Relaxed structures from a DFT study of interstitial Cl in amorphous In-Ga oxide (In:Ga = 1:1)

They can include metastable forms and reference structures, such as a clean host or a free molecule. Learned potentials proposed many of the starting structures, and made any amorphous part.

A periodic cell (ClGa36In36O108, charge -1), relaxed in r2SCAN:
181
Lattice="13.2311 0 0 0 13.2311 0 0 0 13.2311" pbc="T T T"
O 8.239 9.636 0.023
In 3.051 0.711 0.083
Ga 0.876 3.408 0.084
O 3.159 11.763 0.109
O 6.641 3.945 0.168
In 11.289 1.112 0.297
O 6.845 6.74 0.304
O 9.078 5.059 0.352
In 4.816 10.598 0.486
In 10.951 4.34 0.842
O 4.257 8.574 0.862
O 12.523 5.585 0.95
O 12.77 2.583 1.058
O 1.838 4.601 1.056
O 9.338 11.809 1.095
Ga 0.256 9.135 1.232
O 4.522 5.766 1.252
O 1.775 7.604 1.331
Ga 7.58 5.145 1.395
O 6.296 11.627 1.452
O 12.331 13.07 1.498
In 5.985 2.479 1.571
O 11.878 10.113 1.68
O 1.995 0.784 1.876
O 9.794 1.354 1.885
In 5.584 7.427 2.019
In 7.911 10.38 1.983
Ga 3.378 4.614 2.068
O 4.075 2.942 2.304
Ga 2.976 8.837 2.336
O 1.546 10.005 2.26
In 0.72 6.028 2.423
O 4.225 0.075 2.54
In 2.457 11.917 2.639
Ga 9.368 12.9 2.567
O 4.023 10.427 2.717
Ga 12.124 11.621 2.713
In 0.134 1.188 2.785
O 7.18 3.839 2.754
O 10.396 4.084 2.848
O 7.149 6.323 2.817
O 12.902 7.979 2.816
Ga 11.075 8.739 2.813
O 9.322 9.212 2.829
Ga 5.96 12.722 2.908
O 6.701 1.21 3.098
O 6.624 8.982 3.174
Ga 3.276 1.561 3.282
O 10.356 6.942 3.272
Ga 10.305 2.355 3.372
O 2.462 5.318 3.501
O 7.924 12.094 3.49
O 0.465 12.223 3.556
O 4.002 7.85 3.652
O 10.711 12.35 3.702
In 8.44 7.641 3.91
O 1.623 2.213 4.005
Ga 10.996 5.423 4.012
O 12.826 5.367 4.071
O 11.886 1.805 4.179
Ga 6.651 4.957 4.179
O 11.758 9.87 4.28
In 5.129 9.817 4.412
Ga 0.02 8.672 4.529
O 5.52 11.97 4.631
O 9.232 1.59 4.655
O 4.856 5.064 4.705
Ga 3.399 6.358 4.712
Ga 7.399 1.815 4.755
O 2.677 12.392 4.796
O 4.226 1.58 4.975
O 1.503 7.223 4.989
O 7.727 6.057 5.232
O 1.218 9.847 5.237
Ga 1.068 11.675 5.405
In 10.959 0.301 5.463
O 6.864 3.447 5.503
Ga 4.215 13.019 5.545
O 9.255 8.52 5.613
In 7.502 11.96 5.569
Ga 1.428 2.776 5.701
O 10.576 4.808 5.687
Ga 0.139 6.06 5.697
O 12.274 7.712 5.854
In 4.722 3.386 6.022
In 10.706 10.056 6.028
O 6.934 0.656 6.126
O 12.696 12.392 6.052
O 4.013 9.726 6.167
O 6.815 10.05 6.168
O 0.173 4.007 6.337
O 9.553 12.068 6.319
In 8.621 4.757 6.504
In 2.323 8.569 6.497
O 3.57 6.819 6.557
O 2.744 3.6 6.728
Ga 8.078 8.813 6.934
O 1.46 1.363 6.975
In 11.471 3.354 6.978
O 11.72 1.291 7.266
O 9.424 3.004 7.303
O 4.492 12.841 7.344
Ga 0.07 0.232 7.442
O 1.58 11.573 7.413
O 0.401 6.405 7.513
Ga 12.609 8.002 7.712
In 5.297 9.38 7.702
O 12.08 9.923 7.657
O 9.335 9.91 7.772
O 6.78 7.954 7.864
O 4.685 2.458 7.994
In 6.128 0.763 8.139
Ga 9.069 11.784 8.144
Ga 2.825 2.061 8.181
O 8.728 5.848 8.224
O 1.12 8.873 8.195
In 0.892 4.6 8.348
Ga 3.904 6.328 8.32
O 5.461 5.309 8.438
O 7.346 12.228 8.463
Ga 0.33 10.773 8.643
O 12.056 4.254 8.848
In 3.19 11.988 8.751
O 7.078 2.543 8.876
Ga 8.898 2.635 8.986
O 11.273 7.67 8.973
O 3.942 8.109 8.998
O 13.089 12.604 9.07
O 2.614 5.404 9.212
O 4.872 10.586 9.34
O 10.405 11.724 9.328
O 2.65 0.65 9.437
Ga 5.713 3.711 9.377
In 7.101 6.504 9.405
O 1.686 2.932 9.461
In 10.74 9.651 9.515
O 9.471 1.018 9.654
In 10.253 5.961 9.651
In 11.412 0.144 10.037
In 1.796 8.641 10.142
Cl 8.029 9.599 10.106
O 2.012 10.876 10.139
O 9.624 3.824 10.184
O 12.855 9.733 10.225
O 5.61 0.302 10.254
In 6.462 11.633 10.441
Ga 1.342 1.304 10.676
O 6.816 4.737 10.708
Ga 4.8 9.015 10.7
O 12.706 1.636 10.755
O 4.684 3.071 10.787
O 8.702 6.822 10.805
In 11.808 3.548 10.864
In 2.67 4.133 10.965
O 5.933 7.537 10.985
Ga 8.795 0.58 11.35
O 11.251 5.525 11.424
O 1.314 7.104 11.398
Ga 5.727 1.663 11.5
O 3.223 8.965 11.637
O 0.472 4.343 11.742
O 10.614 10.22 11.682
O 8.061 12.182 11.668
O 7.607 1.907 11.792
O 5.642 10.283 11.844
In 8.446 3.895 11.936
O 3.686 5.647 11.858
O 1.54 13.186 11.929
O 10.471 0.014 11.982
Ga 12.348 9.786 12.041
Ga 1.882 11.386 11.97
In 7.753 8.024 12.151
O 2.147 2.414 12.257
In 5.619 5.482 12.334
In 12.865 6.394 12.283
O 10.569 2.899 12.584
Ga 9.273 11.097 12.62
In 2.912 7.255 12.857
O 0.611 10.441 12.865
O 12.438 8.273 13.094
O 5.061 1.333 13.185

A periodic cell (ClGa36In36O108, charge -1), relaxed in HSE06:
181
Lattice="13.2311 0 0 0 13.2311 0 0 0 13.2311" pbc="T T T"
O 8.204 9.624 0.018
In 3.048 0.712 0.079
Ga 0.887 3.418 0.084
O 3.171 11.77 0.09
O 6.633 3.926 0.17
In 11.305 1.14 0.299
O 6.824 6.729 0.3
O 9.056 5.041 0.355
In 4.808 10.594 0.479
In 10.938 4.378 0.842
O 12.525 5.592 0.939
O 4.264 8.563 0.856
O 12.805 2.566 1.054
O 1.831 4.586 1.096
O 9.323 11.776 1.086
Ga 0.249 9.139 1.235
O 4.58 5.711 1.308
O 1.783 7.59 1.318
Ga 7.554 5.144 1.394
O 6.285 11.592 1.47
O 12.338 13.083 1.482
In 5.969 2.483 1.584
O 11.884 10.109 1.703
O 2.011 0.766 1.875
O 9.796 1.332 1.87
In 5.575 7.413 2.033
In 7.905 10.359 1.987
Ga 3.377 4.608 2.091
O 1.563 10.002 2.219
O 4.069 2.931 2.324
Ga 2.976 8.824 2.322
In 0.723 6.027 2.422
Ga 9.373 12.877 2.543
O 4.223 0.056 2.557
In 2.463 11.905 2.647
O 7.163 3.842 2.748
O 4.014 10.414 2.713
Ga 12.14 11.641 2.682
In 0.153 1.191 2.763
O 10.425 4.069 2.842
O 7.152 6.324 2.822
O 12.91 7.981 2.819
Ga 11.074 8.736 2.83
O 9.309 9.154 2.777
Ga 5.959 12.713 2.904
O 6.699 1.202 3.09
O 6.613 8.972 3.184
Ga 3.279 1.543 3.287
O 10.369 6.932 3.304
Ga 10.31 2.335 3.35
O 2.463 5.331 3.512
O 7.932 12.084 3.48
O 0.476 12.211 3.541
O 3.994 7.841 3.641
O 10.717 12.335 3.676
In 8.449 7.619 3.909
O 1.627 2.186 4.014
Ga 11.012 5.405 4.018
O 11.888 1.769 4.133
O 12.838 5.376 4.074
Ga 6.652 4.941 4.185
O 11.729 9.829 4.306
In 5.121 9.816 4.395
Ga 0.003 8.651 4.547
O 9.238 1.587 4.641
O 5.526 11.958 4.626
O 4.862 5.062 4.729
Ga 3.406 6.357 4.722
Ga 7.405 1.801 4.751
O 2.683 12.368 4.801
O 4.226 1.559 4.977
O 1.493 7.223 5.013
O 7.751 6.024 5.221
O 1.204 9.836 5.231
In 10.968 0.282 5.425
Ga 1.071 11.662 5.401
O 6.852 3.425 5.489
In 7.511 11.958 5.55
Ga 4.22 13.001 5.544
O 9.208 8.543 5.607
Ga 1.431 2.765 5.704
O 10.596 4.798 5.693
Ga 0.142 6.052 5.713
O 12.27 7.693 5.875
In 4.727 3.359 6.006
In 10.689 10.031 6.04
O 12.713 12.398 6.039
O 6.945 0.639 6.123
O 4.025 9.684 6.146
O 6.809 10.085 6.2
O 0.188 4.003 6.341
O 9.556 12.053 6.307
In 8.655 4.787 6.522
In 2.314 8.573 6.493
O 3.548 6.814 6.564
O 2.761 3.568 6.72
Ga 8.057 8.844 6.945
O 1.451 1.365 6.985
In 11.479 3.358 6.991
O 11.708 1.3 7.194
O 9.432 3.047 7.333
O 4.49 12.846 7.347
Ga 0.044 0.257 7.423
O 1.591 11.535 7.414
O 0.367 6.379 7.534
Ga 12.599 7.987 7.728
In 5.284 9.386 7.699
O 12.069 9.916 7.651
O 9.334 9.914 7.78
O 6.771 7.973 7.874
O 4.7 2.46 7.989
In 6.131 0.766 8.139
Ga 9.072 11.789 8.136
Ga 2.836 2.062 8.175
O 8.714 5.86 8.248
O 1.109 8.855 8.187
Ga 3.895 6.339 8.326
In 0.896 4.591 8.358
O 5.453 5.328 8.475
O 7.368 12.263 8.489
Ga 0.309 10.779 8.616
In 3.175 11.997 8.746
O 7.084 2.546 8.889
O 12.089 4.197 8.853
Ga 8.902 2.657 9.007
O 11.252 7.689 8.986
O 3.929 8.123 8.986
O 13.067 12.611 9.034
O 2.614 5.405 9.22
O 4.876 10.596 9.327
O 10.406 11.74 9.322
O 2.648 0.654 9.425
Ga 5.722 3.717 9.382
In 7.079 6.52 9.414
O 1.718 2.941 9.464
In 10.74 9.673 9.515
O 9.504 1.053 9.672
In 10.213 6.005 9.688
In 11.423 0.145 10.054
In 1.793 8.676 10.129
Cl 8.024 9.615 10.111
O 2.017 10.891 10.143
O 9.615 3.851 10.21
O 12.849 9.759 10.211
O 5.624 0.312 10.26
In 6.468 11.648 10.44
Ga 1.354 1.325 10.673
O 12.719 1.65 10.728
O 6.804 4.756 10.733
Ga 4.798 9.048 10.685
O 4.696 3.079 10.79
O 8.669 6.852 10.813
In 11.816 3.564 10.867
In 2.683 4.139 10.965
O 5.913 7.564 10.976
Ga 8.812 0.584 11.349
O 11.282 5.553 11.392
O 1.303 7.145 11.383
Ga 5.731 1.667 11.508
O 3.223 8.98 11.617
O 0.482 4.358 11.75
O 10.614 10.225 11.68
O 8.081 12.187 11.656
O 7.617 1.905 11.793
O 5.626 10.315 11.834
In 8.423 3.893 11.942
O 3.663 5.633 11.929
O 1.562 13.206 11.92
O 10.493 0.058 11.985
Ga 12.351 9.797 12.03
Ga 1.88 11.404 11.968
In 7.701 8.027 12.151
O 2.155 2.428 12.255
In 12.878 6.405 12.28
In 5.599 5.458 12.362
O 10.613 2.935 12.598
Ga 9.246 11.064 12.613
In 2.892 7.296 12.824
O 0.598 10.469 12.851
O 12.457 8.286 13.082
O 5.05 1.344 13.188
